Relaxed structures from a DFT study of an O vacancy in amorphous In-Ga-Zn oxide (In:Ga:Zn = 4:1:1)

They can include metastable forms and reference structures, such as a clean host or a free molecule. Learned potentials proposed many of the starting structures, and made any amorphous part.

A periodic cell (Ga12In48O101Zn12, charge +2), relaxed in r2SCAN:
173
Lattice="13.1748 0 0 0 13.1748 0 0 0 13.1748" pbc="T T T"
O 1.698 10.536 0.246
Zn 9.397 1.93 0.35
In 8.693 4.878 0.299
O 12.922 5.583 0.359
Ga 11.24 9.961 0.378
O 2.007 2.062 0.536
O 12.496 8.521 0.476
O 9.45 9.919 0.538
In 4.659 4.898 0.596
Ga 1.12 6.766 0.656
In 5.409 12.415 0.713
O 2.581 5.485 0.946
O 9.961 6.642 0.898
Zn 0.448 11.93 1.095
Ga 6.678 2.149 1.289
In 11.904 3.946 1.324
O 3.771 8.419 1.426
Ga 2.916 10.067 1.643
O 7.531 8.275 1.702
O 7.386 12.04 1.657
O 5.728 3.619 1.821
O 12.105 10.669 1.908
O 4.34 11.162 2.106
O 8.411 1.963 2.206
O 8.26 5.059 2.323
O 4.962 6.153 2.305
O 1.183 7.538 2.279
Ga 0.113 9.067 2.282
In 8.253 10.299 2.267
O 5.761 0.846 2.441
O 0.459 3.704 2.406
O 0.978 13.11 2.533
In 1.507 1.911 2.636
In 5.61 8.18 2.599
In 9.029 6.992 2.822
O 1.524 10.21 2.893
In 2.989 6.744 3.014
In 7.96 0.185 3.204
O 10.987 3.573 3.158
O 3.354 2.527 3.333
In 6.41 4.907 3.34
Zn 9.11 3.565 3.397
O 9.419 9.038 3.626
O 6.497 9.853 3.608
O 9.467 11.841 3.717
Ga 4.642 1.304 3.809
In 11.084 10.509 3.829
O 12.379 8.71 3.899
In 5.233 11.457 4.052
O 6.94 6.986 4.166
In 1.534 12.027 4.172
In 12.666 3.937 4.403
O 4.185 8.007 4.354
O 3.7 12.919 4.405
O 2.212 5.542 4.47
O 9.962 6.181 4.492
O 0.895 2.383 4.745
O 7.828 4.027 4.792
O 6.72 12.734 4.759
In 3.119 3.711 4.996
O 5.01 4.77 4.979
O 12.628 11.351 5.021
In 7.688 8.812 5.054
O 5.311 2.111 5.314
In 11.431 7.281 5.348
O 8.735 1.005 5.548
In 0.457 9.541 5.545
O 2.311 10.492 5.526
O 12.7 5.639 5.633
In 5.361 6.657 5.747
Zn 9.099 12.216 5.663
Zn 8.685 5.594 5.898
O 1.429 13.071 6.018
Zn 6.329 3.741 6.06
O 8.128 10.568 6.112
In 3.78 9.157 6.168
O 4.868 11.04 6.184
Ga 0.492 1.477 6.294
O 11.843 3.168 6.268
O 11.47 9.11 6.348
In 6.695 0.914 6.415
In 9.935 2.362 6.491
In 1.636 6.022 6.498
O 8.802 7.774 6.552
O 6.005 8.601 6.598
In 3.395 12.583 6.601
O 2.126 3.971 6.748
O 0.776 7.889 6.682
O 11.997 0.721 6.752
O 3.657 7.001 6.974
O 6.889 5.703 7.066
In 12.314 11.915 7.162
O 9.501 4.307 7.265
In 9.657 9.604 7.343
O 10.221 11.689 7.313
In 6.519 10.726 7.507
O 4.849 0.58 7.621
In 11.875 4.802 7.598
O 6.723 2.781 7.727
O 0.358 10.359 7.827
O 11.248 6.703 7.998
In 7.297 7.63 8.083
O 7.267 12.761 8.058
O 0.951 1.639 8.172
In 12.537 8.444 8.225
O 3.248 9.261 8.283
O 9.789 1.354 8.405
O 0.68 5.518 8.436
Zn 4.91 2.416 8.51
O 2.652 12.093 8.476
In 7.872 4.412 8.716
O 7.941 9.631 8.74
Zn 9.127 12.624 8.697
In 11.954 1.475 8.793
In 1.528 3.578 8.806
Ga 3.876 7.592 8.764
Ga 1.966 10.408 8.842
O 3.551 3.492 9.137
O 10.627 9.026 9.132
O 12.33 3.476 9.245
Ga 5.678 13.034 9.203
O 5.459 11.221 9.306
O 5.613 7.729 9.448
O 8.294 6.425 9.532
O 12.466 12.726 9.492
In 1.359 13.117 9.661
O 3.011 6.528 9.89
In 10.332 6.904 9.877
Ga 9.327 1.99 10.113
O 0.289 8.317 10.061
O 9.35 3.806 10.24
O 6.256 4.429 10.249
O 5.099 1.245 10.261
In 0.938 6.379 10.425
O 9.402 11.862 10.544
In 9.272 9.773 10.554
O 1.583 10.949 10.594
O 7.834 1.15 10.651
In 3.898 4.762 10.688
O 11.011 1.571 10.827
In 6.549 6.51 10.93
In 5.843 9.962 10.912
O 1.803 1.353 11.046
O 11.781 5.856 11.04
O 1.712 4.519 11.105
In 11.452 3.748 11.188
O 7.484 8.776 11.348
In 6.385 2.552 11.436
In 11.298 12.671 11.523
O 10.147 8.08 11.641
O 4.033 9.549 11.737
In 0.512 9.504 11.809
Zn 3.65 1.386 11.902
O 11.822 10.628 11.954
Zn 3.026 11.212 11.971
O 4.694 6.236 12.127
O 4.413 3.298 12.243
O 6.476 11.438 12.236
In 7.997 12.767 12.165
O 1.633 7.61 12.292
Zn 3.627 7.866 12.53
Ga 0.72 1.359 12.552
O 12.851 2.933 12.646
O 7.473 6.265 12.697
O 3.734 12.804 12.675
Zn 11.483 6.89 12.819
O 12.962 13.034 12.808
O 9.789 0.17 12.981
O 6.391 0.96 13.037
O 7.722 3.091 13.019
In 8.531 8.055 13.045
In 1.466 4.017 13.127
O 10.361 3.648 13.155

A periodic cell (Ga12In48O101Zn12, charge +2), relaxed in HSE06:
173
Lattice="13.1748 0 0 0 13.1748 0 0 0 13.1748" pbc="T T T"
O 1.705 10.54 0.238
In 8.696 4.897 0.303
Zn 9.386 1.947 0.36
O 12.934 5.581 0.389
Ga 11.254 9.961 0.377
O 12.509 8.527 0.469
O 1.965 2.087 0.563
In 4.635 4.886 0.611
O 9.47 9.911 0.56
Ga 1.129 6.769 0.652
In 5.427 12.434 0.72
O 2.575 5.474 0.946
O 9.958 6.661 0.898
Zn 0.448 11.94 1.101
Ga 6.668 2.159 1.304
In 11.904 3.947 1.325
O 3.795 8.434 1.432
Ga 2.94 10.082 1.623
O 7.542 8.273 1.694
O 7.37 12.02 1.712
O 5.73 3.638 1.835
O 12.112 10.661 1.915
O 4.36 11.173 2.095
O 8.391 1.951 2.217
O 8.261 5.093 2.319
O 4.962 6.164 2.296
O 1.206 7.561 2.261
Ga 0.136 9.086 2.278
In 8.257 10.286 2.261
O 5.742 0.856 2.43
O 0.405 3.669 2.455
In 5.632 8.173 2.596
O 1.001 13.101 2.555
In 1.471 1.907 2.661
In 9.06 7.014 2.819
O 1.549 10.228 2.867
In 3.007 6.795 3.008
O 10.946 3.569 3.128
In 7.974 0.173 3.208
In 6.425 4.941 3.333
O 3.316 2.49 3.376
Zn 9.076 3.562 3.373
O 9.414 9.069 3.62
O 6.499 9.839 3.605
O 9.502 11.874 3.74
Ga 4.639 1.291 3.815
In 11.095 10.52 3.829
O 12.411 8.73 3.896
In 5.267 11.454 4.032
O 6.943 6.993 4.169
In 1.585 11.996 4.16
In 12.557 3.825 4.437
O 4.213 8.016 4.351
O 3.74 12.887 4.403
O 2.266 5.593 4.464
O 10.005 6.258 4.492
O 6.728 12.735 4.747
O 0.817 2.339 4.771
O 7.853 4.069 4.799
In 3.154 3.765 4.954
O 5.036 4.781 4.958
In 7.679 8.813 5.051
O 12.624 11.337 5.051
O 5.335 2.111 5.298
In 11.572 7.261 5.292
O 2.315 10.434 5.509
O 8.698 1.02 5.581
O 12.704 5.542 5.628
In 0.45 9.559 5.587
In 5.353 6.659 5.747
Zn 9.096 12.222 5.671
Zn 8.696 5.674 5.901
Zn 6.352 3.755 6.05
O 1.522 13.037 5.982
O 8.121 10.556 6.111
In 3.809 9.157 6.161
O 4.884 11.038 6.185
Ga 0.551 1.382 6.296
O 11.682 3.15 6.296
O 11.438 9.067 6.344
In 6.673 0.906 6.405
In 9.761 2.455 6.533
In 1.63 6.011 6.469
O 0.633 7.816 6.606
O 8.74 7.759 6.559
O 5.985 8.604 6.602
In 3.439 12.564 6.609
O 2.189 3.987 6.71
O 12.075 0.665 6.776
O 3.636 7.01 6.957
O 6.828 5.717 7.083
In 12.272 11.87 7.198
O 9.423 4.373 7.293
In 9.639 9.568 7.322
O 10.202 11.661 7.322
In 6.529 10.722 7.512
O 4.85 0.582 7.626
In 11.867 4.784 7.6
O 6.732 2.787 7.718
O 0.342 10.321 7.826
O 7.261 12.76 8.048
O 11.255 6.657 8.069
In 7.264 7.627 8.09
O 0.985 1.642 8.162
In 12.495 8.411 8.229
O 3.22 9.241 8.267
O 9.789 1.36 8.393
O 0.703 5.492 8.417
Zn 4.933 2.431 8.527
O 2.625 12.086 8.462
In 11.95 1.484 8.748
In 1.563 3.58 8.73
In 7.836 4.44 8.733
O 7.933 9.62 8.722
Zn 9.124 12.626 8.695
Ga 3.872 7.58 8.75
Ga 1.958 10.402 8.836
O 10.6 9.007 9.113
O 3.55 3.485 9.161
O 12.329 3.465 9.229
Ga 5.691 13.04 9.195
O 5.487 11.229 9.321
O 5.6 7.692 9.447
O 8.269 6.438 9.541
O 12.473 12.746 9.491
In 1.353 13.127 9.645
O 3.018 6.515 9.882
In 10.305 6.884 9.906
Ga 9.337 2.001 10.099
O 0.269 8.287 10.056
O 9.351 3.809 10.224
O 5.13 1.25 10.258
O 6.253 4.419 10.261
In 0.956 6.372 10.404
In 9.258 9.77 10.521
O 9.41 11.855 10.542
O 1.582 10.924 10.585
O 7.844 1.175 10.651
In 3.877 4.753 10.711
O 11.016 1.571 10.802
In 6.528 6.496 10.931
In 5.856 10.01 10.955
O 1.81 1.303 11.07
O 1.716 4.543 11.131
O 11.747 5.839 11.067
In 11.448 3.74 11.175
O 7.489 8.825 11.352
In 6.397 2.561 11.454
In 11.303 12.684 11.528
O 10.142 8.106 11.628
In 0.512 9.494 11.799
O 4.061 9.559 11.754
Zn 3.669 1.368 11.878
O 11.852 10.65 11.972
Zn 3.019 11.212 11.969
O 4.699 6.216 12.141
In 8.009 12.795 12.133
O 4.422 3.294 12.249
O 1.639 7.614 12.289
O 6.509 11.468 12.262
Zn 3.637 7.868 12.527
Ga 0.714 1.37 12.559
O 12.843 2.944 12.631
O 7.527 6.285 12.646
O 3.772 12.794 12.665
Zn 11.487 6.887 12.828
O 12.938 13.063 12.834
O 9.781 0.192 12.96
O 6.416 0.974 13.045
O 7.715 3.117 13.039
In 8.541 8.075 13.033
In 1.446 4.025 13.129
O 10.359 3.663 13.164

A periodic cell (Ga12In48O101Zn12, charge +2), relaxed in r2SCAN:
173
Lattice="13.1748 0 0 0 13.1748 0 0 0 13.1748" pbc="T T T"
In 1.196 4.177 0.139
In 8.799 4.886 0.198
O 1.87 10.636 0.157
O 10.05 3.133 0.255
O 1.988 2.151 0.449
Ga 11.372 10.077 0.374
In 4.705 4.855 0.588
Ga 1.261 6.982 0.583
O 12.605 8.647 0.569
O 9.598 9.978 0.596
In 5.341 12.53 0.757
Zn 9.583 1.275 0.919
Zn 0.703 12.026 0.928
O 2.577 5.558 0.974
O 9.958 6.713 0.977
Ga 6.566 2.329 1.265
O 3.848 8.49 1.366
In 11.699 2.956 1.57
O 7.559 8.361 1.632
Ga 2.986 10.116 1.596
O 7.516 12.089 1.61
O 12.3 10.943 1.748
O 11.192 0.985 2.011
O 5.44 3.587 2.114
O 0.347 3.745 2.1
O 4.451 11.121 2.053
O 5.548 0.918 2.176
O 8.214 2.001 2.233
O 4.97 6.274 2.231
O 1.251 7.648 2.25
O 8.231 5.06 2.3
Ga 0.184 9.252 2.363
In 8.484 10.342 2.372
O 0.808 0.023 2.493
In 5.668 8.286 2.505
In 1.378 2.009 2.639
In 9.014 6.995 2.831
O 1.65 10.366 2.842
In 2.999 6.782 3.006
In 11.664 12.486 3.085
In 6.385 5.07 3.233
In 7.942 0.199 3.279
Zn 8.979 3.535 3.341
O 10.854 3.588 3.339
O 3.203 2.301 3.448
O 6.59 9.87 3.598
O 9.603 12.005 3.581
O 9.38 8.898 3.681
Ga 4.651 1.141 3.765
O 12.616 8.794 3.961
O 6.932 6.997 4.138
In 5.155 11.253 4.08
In 1.592 12.187 4.18
O 3.691 12.755 4.284
O 4.117 8.09 4.383
O 2.401 5.533 4.549
O 10.066 6.128 4.457
O 6.349 12.926 4.526
O 0.392 2.27 4.607
O 12.723 11.784 4.716
In 12.236 3.796 4.769
In 3.475 3.727 4.884
In 11.605 7.318 4.945
O 5.207 4.887 4.966
In 7.759 8.785 5.042
O 8.224 3.935 5.073
O 5.257 2.219 5.191
O 8.682 0.889 5.4
Zn 9.395 12.167 5.554
In 0.06 9.962 5.657
O 2.061 10.651 5.673
In 5.386 6.806 5.757
O 1.811 0.309 5.937
O 12.59 5.551 5.852
Zn 6.46 3.807 5.99
Zn 8.866 5.707 6.015
O 8.231 10.603 6.016
In 3.139 8.94 6.133
O 4.781 10.844 6.155
In 6.609 0.891 6.298
Ga 1.217 1.968 6.256
O 11.619 8.79 6.426
In 9.307 2.613 6.519
O 2.134 3.577 6.464
In 1.626 5.845 6.521
O 8.897 7.678 6.565
O 1.081 7.937 6.567
O 6.21 8.585 6.631
In 3.483 12.46 6.59
O 11.514 2.89 6.666
O 3.718 6.942 7.044
O 6.865 5.701 7.096
In 9.775 9.534 7.158
O 10.456 11.65 7.165
O 7.217 2.686 7.414
In 6.524 10.648 7.404
O 4.901 0.542 7.578
O 9.53 4.523 7.578
In 11.745 4.782 7.809
O 7.331 12.68 7.763
O 0.338 10.287 7.971
O 0.716 1.748 8.107
In 7.394 7.618 8.112
O 9.738 1.258 8.247
In 12.733 8.16 8.2
O 3.241 9.266 8.291
O 0.736 5.36 8.43
Zn 9.118 12.46 8.432
O 2.647 12.131 8.457
In 11.787 1.641 8.571
Zn 4.363 2.03 8.599
O 8.155 9.601 8.634
In 7.648 4.383 8.717
O 11.382 6.602 8.662
In 11.824 11.237 8.729
Ga 3.989 7.653 8.787
Ga 2.001 10.442 8.868
O 10.969 9.328 8.959
O 3.32 3.444 9.06
In 1.262 3.467 9.337
O 5.683 11.289 9.271
Ga 6.21 13.068 9.313
O 5.703 7.885 9.529
O 12.51 13.008 9.543
In 1.402 0.071 9.562
O 12.162 3.494 9.552
O 8.181 6.34 9.593
O 3.138 6.511 9.867
Ga 9.01 1.502 9.981
O 10.094 11.725 10.033
O 5.432 1.379 10.094
O 5.988 4.564 10.125
O 0.358 8.26 10.118
In 10.127 6.597 10.246
O 7.866 0.117 10.361
O 8.322 3.128 10.358
In 9.495 9.748 10.414
In 3.889 4.696 10.625
In 1.199 6.485 10.636
O 1.581 11.062 10.572
O 10.699 1.459 10.755
In 5.942 9.987 10.847
O 1.709 1.627 10.851
In 6.462 6.474 10.975
O 1.725 4.535 11.203
In 6.42 2.718 11.411
O 7.749 9.15 11.378
In 11.093 3.374 11.466
O 4.076 9.603 11.549
In 11.348 12.703 11.547
O 10.348 8.132 11.619
O 10.438 5.269 11.767
In 0.624 9.569 11.818
O 11.932 10.64 11.881
Zn 3.163 11.289 11.877
O 4.367 3.312 12.219
O 4.705 6.248 12.172
Zn 3.511 1.601 12.311
O 1.887 7.855 12.28
O 6.223 11.459 12.325
Ga 0.731 1.469 12.432
O 7.726 6.424 12.513
In 7.887 12.566 12.457
Zn 3.846 7.987 12.554
O 13.131 13.056 12.611
O 12.718 2.879 12.68
O 3.676 12.947 12.668
O 6.667 1.127 12.945
O 13.169 5.962 12.865
O 9.794 12.968 12.917
In 8.65 8.19 13.039
Zn 11.496 6.904 13.051
O 6.984 3.768 13.158

A periodic cell (Ga12In48O101Zn12, charge +2), relaxed in HSE06:
173
Lattice="13.1748 0 0 0 13.1748 0 0 0 13.1748" pbc="T T T"
In 1.177 4.176 0.146
O 1.875 10.664 0.142
In 8.815 4.905 0.207
O 10.074 3.154 0.279
O 1.982 2.147 0.427
Ga 11.381 10.069 0.399
In 4.638 4.892 0.589
Ga 1.264 6.992 0.605
O 12.614 8.647 0.615
O 9.608 9.956 0.6
In 5.376 12.531 0.766
Zn 9.586 1.294 0.917
Zn 0.684 12.031 0.937
O 2.553 5.549 0.979
O 9.952 6.729 0.971
Ga 6.58 2.352 1.245
O 3.87 8.549 1.342
In 11.707 2.952 1.587
O 7.532 8.385 1.596
Ga 2.997 10.157 1.581
O 7.518 12.12 1.653
O 12.291 10.95 1.769
O 11.18 1.002 2.041
O 5.486 0.983 2.095
O 0.362 3.699 2.092
O 5.469 3.657 2.06
O 4.444 11.17 2.061
O 8.208 2.012 2.246
O 4.916 6.314 2.229
O 8.242 5.112 2.32
O 1.273 7.645 2.275
In 8.441 10.351 2.333
Ga 0.2 9.252 2.383
O 0.829 0.025 2.51
In 5.658 8.307 2.474
In 1.403 1.996 2.652
In 9.064 7.035 2.837
O 1.649 10.388 2.812
In 2.978 6.757 3.06
In 11.654 12.495 3.081
In 6.374 5.142 3.187
In 7.995 0.219 3.298
Zn 8.985 3.567 3.334
O 10.869 3.619 3.338
O 3.223 2.307 3.435
O 9.309 8.946 3.647
O 6.538 9.872 3.589
O 9.619 12.026 3.6
Ga 4.678 1.137 3.742
O 12.646 8.798 3.989
O 6.884 7.04 4.116
In 5.163 11.292 4.086
In 1.607 12.165 4.187
O 3.683 12.768 4.278
O 4.027 8.058 4.434
O 10.133 6.22 4.457
O 6.323 13.015 4.453
O 0.416 2.253 4.63
O 2.4 5.482 4.573
O 12.716 11.834 4.713
In 12.208 3.71 4.803
In 3.532 3.71 4.873
O 5.233 4.912 4.928
In 11.766 7.255 4.991
In 7.724 8.799 5.026
O 8.298 3.951 5.096
O 5.274 2.243 5.167
O 8.674 0.889 5.413
Zn 9.392 12.16 5.571
In 13.134 10.042 5.667
O 2 10.566 5.656
In 5.36 6.823 5.754
O 12.598 5.457 5.862
O 1.82 0.261 5.957
Zn 6.508 3.852 5.956
Zn 8.941 5.722 6.008
O 8.23 10.59 6.016
In 2.921 8.778 6.124
O 4.861 10.975 6.156
In 6.601 0.907 6.28
Ga 1.259 1.935 6.261
O 11.616 8.773 6.428
In 9.296 2.609 6.543
O 2.223 3.508 6.46
O 8.856 7.679 6.55
In 1.635 5.71 6.557
O 1.005 7.779 6.589
O 6.193 8.592 6.622
In 3.519 12.483 6.606
O 11.485 2.859 6.681
O 6.834 5.698 7.1
O 3.698 6.877 7.055
In 9.76 9.504 7.143
O 10.448 11.614 7.183
O 7.224 2.701 7.392
In 6.531 10.652 7.403
O 4.912 0.582 7.581
O 9.543 4.528 7.589
O 7.335 12.691 7.734
In 11.753 4.745 7.84
O 0.312 10.263 7.973
O 0.705 1.733 8.092
In 7.366 7.611 8.091
In 12.714 8.139 8.221
O 3.176 9.211 8.242
O 9.751 1.241 8.252
O 0.723 5.247 8.421
O 2.635 12.123 8.443
Zn 9.111 12.446 8.456
In 11.788 1.618 8.564
Zn 4.393 2.068 8.626
O 8.149 9.585 8.616
In 7.64 4.399 8.698
O 11.402 6.564 8.695
In 11.799 11.203 8.749
Ga 3.979 7.63 8.773
Ga 1.994 10.435 8.839
O 10.948 9.3 8.947
O 3.298 3.437 9.107
O 5.722 11.307 9.28
Ga 6.226 13.093 9.275
In 1.248 3.422 9.394
In 1.372 0.06 9.52
O 5.688 7.853 9.508
O 12.489 12.981 9.522
O 12.144 3.446 9.565
O 8.176 6.349 9.571
O 3.125 6.508 9.877
Ga 9.018 1.517 9.968
O 5.5 1.412 10.076
O 5.984 4.577 10.127
O 0.347 8.233 10.137
O 10.096 11.678 10.063
In 10.108 6.567 10.246
O 7.898 0.106 10.319
O 8.316 3.135 10.318
In 9.465 9.709 10.388
O 1.583 11.045 10.547
In 3.889 4.702 10.629
In 1.216 6.492 10.683
O 10.684 1.447 10.778
O 1.63 1.611 10.808
In 5.955 10.031 10.868
In 6.463 6.48 10.965
O 1.72 4.546 11.228
In 6.443 2.753 11.406
O 7.731 9.134 11.36
In 11.094 3.355 11.481
O 4.096 9.631 11.534
O 10.326 8.117 11.596
In 11.337 12.686 11.561
O 10.442 5.248 11.757
In 0.639 9.581 11.813
O 11.966 10.638 11.92
Zn 3.158 11.312 11.86
O 4.388 3.338 12.234
O 4.712 6.267 12.176
O 1.884 7.872 12.303
Ga 0.721 1.471 12.415
Zn 3.554 1.618 12.42
O 6.287 11.446 12.372
In 7.892 12.622 12.409
O 7.752 6.422 12.476
Zn 3.853 8.022 12.549
O 3.743 12.952 12.643
O 13.101 13.075 12.628
O 12.72 2.885 12.683
O 6.696 1.145 12.92
O 0 5.975 12.892
O 9.785 12.973 12.921
Zn 11.495 6.915 13.049
In 8.64 8.193 13.027
O 7.065 3.746 13.141

A periodic cell (Ga12In48O101Zn12, charge +2), relaxed in r2SCAN:
173
Lattice="13.1748 0 0 0 13.1748 0 0 0 13.1748" pbc="T T T"
In 1.198 4.17 0.147
O 10.054 3.083 0.247
In 8.791 4.85 0.196
O 1.928 10.644 0.209
Ga 11.394 10.096 0.439
O 2.068 2.131 0.451
Ga 1.224 6.972 0.621
O 12.613 8.65 0.581
In 4.571 4.873 0.657
O 9.629 9.986 0.724
Zn 9.578 1.197 0.866
Zn 0.745 12.049 0.934
O 2.539 5.567 1.035
O 9.936 6.725 1.008
In 5.574 12.493 0.959
Ga 6.474 2.305 1.324
O 3.888 8.506 1.463
In 11.7 2.907 1.575
O 7.592 12.014 1.581
O 7.584 8.371 1.68
Ga 3.016 10.129 1.655
O 12.352 10.954 1.78
O 11.177 0.935 2.013
O 5.41 3.593 2.116
O 0.349 3.744 2.096
O 4.452 11.195 2.111
O 8.207 1.921 2.17
O 8.184 5.033 2.274
O 4.962 6.252 2.303
O 1.27 7.691 2.264
Ga 0.211 9.276 2.402
O 0.863 0.03 2.503
O 5.793 0.817 2.533
In 8.541 10.299 2.524
In 5.708 8.243 2.591
In 1.363 2.029 2.663
In 8.986 6.937 2.867
O 1.688 10.364 2.911
In 3.007 6.857 3.059
In 11.658 12.477 3.13
Zn 8.94 3.477 3.307
O 10.806 3.621 3.267
In 6.383 5.024 3.298
In 7.886 0.212 3.364
O 3.214 2.332 3.441
O 9.574 11.978 3.613
O 6.618 9.851 3.663
O 9.41 8.814 3.789
Ga 4.581 1.158 3.872
O 12.6 8.79 3.968
O 6.939 6.978 4.184
In 5.172 11.219 4.208
In 1.604 12.199 4.209
O 4.163 8.116 4.447
O 3.74 12.735 4.354
O 10.041 6.063 4.482
O 0.337 2.35 4.563
O 2.399 5.591 4.563
In 12.146 3.869 4.737
O 12.739 11.759 4.726
O 6.579 12.628 4.792
In 3.429 3.772 4.89
In 11.505 7.356 4.945
O 8.133 3.936 5.009
O 5.187 4.867 5.016
In 7.763 8.751 5.137
O 5.287 2.173 5.244
O 8.694 0.887 5.448
Zn 9.339 12.141 5.582
In 0.092 9.923 5.666
O 2.078 10.678 5.723
O 12.569 5.607 5.846
In 5.394 6.781 5.831
O 1.829 0.401 5.864
Zn 6.428 3.735 6.006
Zn 8.814 5.667 6.03
O 8.248 10.555 6.148
Ga 1.124 2.023 6.216
In 3.191 8.969 6.21
O 4.733 10.802 6.266
In 6.594 0.821 6.403
O 2.102 3.629 6.446
O 11.625 8.78 6.442
In 1.57 5.853 6.518
In 9.302 2.596 6.555
O 11.402 2.994 6.554
O 8.919 7.648 6.616
O 1.126 7.955 6.588
O 6.235 8.577 6.729
In 3.379 12.452 6.682
O 6.846 5.696 7.143
O 3.759 6.978 7.117
O 10.501 11.638 7.132
In 9.806 9.506 7.242
O 7.227 2.653 7.419
O 4.84 0.489 7.547
In 6.518 10.659 7.478
O 9.45 4.525 7.596
In 11.675 4.768 7.784
O 0.516 1.946 7.944
O 0.361 10.22 7.937
O 7.367 12.683 7.94
In 7.431 7.577 8.179
In 12.745 8.12 8.211
O 9.783 1.265 8.348
O 3.277 9.283 8.373
Zn 9.215 12.49 8.381
O 0.716 5.409 8.463
O 2.496 12.178 8.536
Zn 4.306 1.91 8.628
O 11.298 6.616 8.607
In 7.628 4.317 8.749
In 11.925 11.307 8.66
In 11.841 1.589 8.766
O 8.231 9.496 8.795
Ga 4.038 7.678 8.855
Ga 1.978 10.442 8.854
O 11.087 9.389 8.963
O 3.277 3.34 9.094
In 1.198 3.452 9.293
O 5.723 11.256 9.364
O 12.03 3.572 9.561
O 12.659 12.944 9.637
Ga 6.348 12.993 9.573
O 8.149 6.276 9.672
O 5.757 7.927 9.663
O 3.193 6.506 9.911
O 10.155 11.784 9.99
O 5.499 1.36 10.071
Ga 9.029 1.419 10.115
O 5.948 4.509 10.134
In 10.123 6.53 10.243
O 0.239 8.167 10.188
In 1.611 13.043 10.172
O 8.288 3.054 10.379
In 9.688 9.784 10.443
In 3.832 4.631 10.617
In 1.222 6.462 10.605
O 1.573 10.845 10.616
O 7.883 0.088 10.68
O 1.155 1.805 10.676
O 10.749 1.441 10.831
In 5.988 9.958 10.921
In 6.408 6.364 11.024
O 1.7 4.55 11.221
In 6.363 2.687 11.424
In 11.136 3.378 11.512
In 11.416 12.687 11.549
O 10.271 8.092 11.609
O 4.168 9.554 11.689
O 7.966 9.803 11.699
O 10.423 5.269 11.823
O 3.021 13.088 11.793
In 0.578 9.482 11.868
O 11.865 10.591 11.901
Zn 3.229 11.197 11.907
O 4.336 3.402 12.252
O 4.7 6.249 12.251
O 1.889 7.823 12.316
O 6.058 11.646 12.3
Ga 0.783 1.502 12.437
Zn 3.758 1.528 12.537
O 7.706 6.463 12.546
In 8.104 11.869 12.524
O 0.039 13.043 12.592
Zn 3.837 7.947 12.655
O 12.718 2.867 12.775
O 13.138 5.935 12.946
O 9.823 12.848 12.922
O 5.696 1.221 13.138
O 7.145 3.524 13.146
Zn 11.471 6.838 13.082
In 8.677 8.209 13.086
